Relaxed crystal structures

Ba2AgF6 (I4/mmm), relaxed in r2SCAN+rVV10:
{"group": "I4/mmm", "cell": {"a": 4.405, "c": 14.702}, "sites": [["Ag", "2a", 0, 0, 0], ["Ba", "4e", 0, 0, 0.3443], ["F", "4c", 0, 0.5, 0], ["F", "4d", 0, 0.5, 0.25], ["F", "4e", 0, 0, 0.1402]]}

Ba2AgF7 (P-1), relaxed in r2SCAN+rVV10:
{"group": "P-1", "cell": {"a": 4.52, "b": 4.059, "c": 9.737, "alpha": 93.39, "beta": 79.1, "gamma": 115.02}, "sites": [["Ag", "1a", 0, 0, 0], ["Ba", "2i", 0.3362, 0.654, 0.3423], ["F", "2i", 0.0484, 0.975, 0.1912], ["F", "2i", 0.7178, 0.2407, 0.0716], ["F", "2i", 0.6854, 0.328, 0.3824], ["F", "1b", 0, 0, 0.5]]}

Ba2AgF7 (C2/m), relaxed in r2SCAN+rVV10:
{"group": "C2/m", "cell": {"a": 7.328, "b": 4.597, "c": 9.729, "beta": 94.09}, "sites": [["Ag", "2a", 0, 0, 0], ["Ba", "4i", 0.2997, 0, 0.3476], ["F", "2c", 0, 0, 0.5], ["F", "4i", 0.0526, 0, 0.8085], ["F", "4i", 0.2547, 0, 0.0655], ["F", "4i", 0.3541, 0, 0.6303]]}

NaBa2AgO4 (I4/mmm), relaxed in r2SCAN+rVV10:
{"group": "I4/mmm", "cell": {"a": 6.058, "c": 7.212}, "sites": [["Ag", "2a", 0, 0, 0], ["Na", "2b", 0, 0, 0.5], ["Ba", "4d", 0, 0.5, 0.25], ["O", "8h", 0.2344, 0.2344, 0]]}

KBa2AgO4 (I4/mmm), relaxed in r2SCAN+rVV10:
{"group": "I4/mmm", "cell": {"a": 6.301, "c": 7.06}, "sites": [["K", "2a", 0, 0, 0], ["Ag", "2b", 0, 0, 0.5], ["Ba", "4d", 0, 0.5, 0.25], ["O", "8h", 0.276, 0.276, 0]]}

Ba3AgO4F (C2/m), relaxed in r2SCAN+rVV10:
{"group": "C2/m", "cell": {"a": 7.818, "b": 9.009, "c": 4.826, "beta": 95.78}, "sites": [["Ag", "2a", 0, 0, 0], ["Ba", "2b", 0, 0.5, 0], ["Ba", "4f", 0.25, 0.25, 0.5], ["O", "4g", 0, 0.224, 0], ["O", "4i", 0.1861, 0, 0.7425], ["F", "2d", 0, 0.5, 0.5]]}

RbBa2AgO4 (I4/mmm), relaxed in r2SCAN+rVV10:
{"group": "I4/mmm", "cell": {"a": 6.417, "c": 7.02}, "sites": [["Rb", "2a", 0, 0, 0], ["Ag", "2b", 0, 0, 0.5], ["Ba", "4d", 0, 0.5, 0.25], ["O", "8h", 0.2804, 0.2804, 0]]}

Ba2YAgO5 (P4/mmm), relaxed in r2SCAN:
{"group": "P4/mmm", "cell": {"a": 5.975, "c": 4.244}, "sites": [["Ag", "1a", 0, 0, 0], ["Ba", "2e", 0, 0.5, 0.5], ["Y", "1c", 0.5, 0.5, 0], ["O", "1d", 0.5, 0.5, 0.5], ["O", "4j", 0.2338, 0.2338, 0]]}

KBa2AgO4 (P4/mmm), relaxed in r2SCAN+rVV10:
{"group": "P4/mmm", "cell": {"a": 6.267, "c": 3.557}, "sites": [["Ag", "1a", 0, 0, 0], ["K", "1c", 0.5, 0.5, 0], ["Ba", "2e", 0, 0.5, 0.5], ["O", "4j", 0.2269, 0.2269, 0]]}

Ba2AgO3(OH) (Cm), relaxed in r2SCAN:
{"group": "Im", "cell": {"a": 6.291, "b": 7.366, "c": 5.85, "beta": 95.69}, "sites": [["Ag", "2a", 0, 0, 0], ["Ba", "4b", 0.4886, 0.2404, 0.0033], ["O", "2a", 0.2702, 0, 0.2493], ["O", "2a", 0.7938, 0, 0.2323], ["O", "2a", 0.7623, 0, 0.7621], ["O", "2a", 0.2128, 0, 0.7597], ["H", "2a", 0.2746, 0, 0.4162]]}

Ba2AgF7 (C2/m), relaxed in r2SCAN+rVV10:
{"group": "C2/m", "cell": {"a": 5.542, "b": 7.257, "c": 8.401, "beta": 108.06}, "sites": [["Ag", "2a", 0, 0, 0], ["Ba", "4i", 0.3254, 0, 0.6806], ["F", "2b", 0, 0.5, 0], ["F", "4h", 0, 0.2597, 0.5], ["F", "8j", 0.0316, 0.1713, 0.1796]]}

Ba2AgF7 (C2/m), relaxed in r2SCAN:
{"group": "C2/m", "cell": {"a": 7.37, "b": 4.64, "c": 9.823, "beta": 94.22}, "sites": [["Ag", "2a", 0, 0, 0], ["Ba", "4i", 0.2975, 0, 0.3482], ["F", "2c", 0, 0, 0.5], ["F", "4i", 0.0534, 0, 0.8104], ["F", "4i", 0.2525, 0, 0.0668], ["F", "4i", 0.3556, 0, 0.6286]]}

LiBa2AgO4 (I4/mmm), relaxed in r2SCAN+rVV10:
{"group": "I4/mmm", "cell": {"a": 5.854, "c": 7.372}, "sites": [["Ag", "2a", 0, 0, 0], ["Li", "2b", 0, 0, 0.5], ["Ba", "4d", 0, 0.5, 0.25], ["O", "8h", 0.2443, 0.2443, 0]]}
